Relaxed structures from a DFT study of perovskite SrTiO3; (110) film clamped to the lattice of CaRuO3

They can include metastable forms, forms that only their symmetry keeps from distorting, and reference structures, such as a clean host or a free molecule. Many lattices were held, and may come from another functional. Learned potentials proposed many of the starting structures, and made any amorphous part.

A crystal, started in the perovskite structure (SrTiO3), relaxed in PBEsol while clamped as a (110) film:
{"group": "Cm", "cell": {"a": 7.761, "b": 7.617, "c": 5.386, "beta": 133.94}, "sites": [["O", "2a", 0.0382, 0.5, 0.5316], ["O", "2a", 0.4517, 0.5, 0.4454], ["O", "4b", 0.2446, 0.2283, 0.4885], ["O", "4b", 0.2447, 0.2284, 0.988], ["Sr", "2a", 0.4886, 0.5, 0.9822], ["Sr", "2a", 0.4912, 0, 0.9848], ["Ti", "4b", 0.4859, 0.2493, 0.4794]]}

A crystal, started in the perovskite structure (SrTiO3), relaxed in r2SCAN+rVV10 while clamped as a (110) film:
{"group": "Cm", "cell": {"a": 7.769, "b": 7.633, "c": 5.397, "beta": 134.0}, "sites": [["O", "2a", 0.0308, 0.5, 0.5241], ["O", "2a", 0.4558, 0.5, 0.4496], ["O", "4b", 0.2432, 0.2315, 0.9867], ["O", "4b", 0.2432, 0.2313, 0.4868], ["Sr", "2a", 0.4894, 0.5, 0.9831], ["Sr", "2a", 0.4926, 0, 0.9862], ["Ti", "4b", 0.4893, 0.2497, 0.4829]]}

A crystal, started in the perovskite structure (SrTiO3), relaxed in LDA while clamped as a (110) film:
{"group": "C2/m", "cell": {"a": 7.692, "b": 7.544, "c": 5.335, "beta": 133.91}, "sites": [["O", "4g", 0, 0.2734, 0], ["O", "4h", 0, 0.2732, 0.5], ["O", "4i", 0.2034, 0, 0.9536], ["Sr", "4i", 0.2488, 0, 0.4988], ["Ti", "4e", 0.25, 0.25, 0]]}
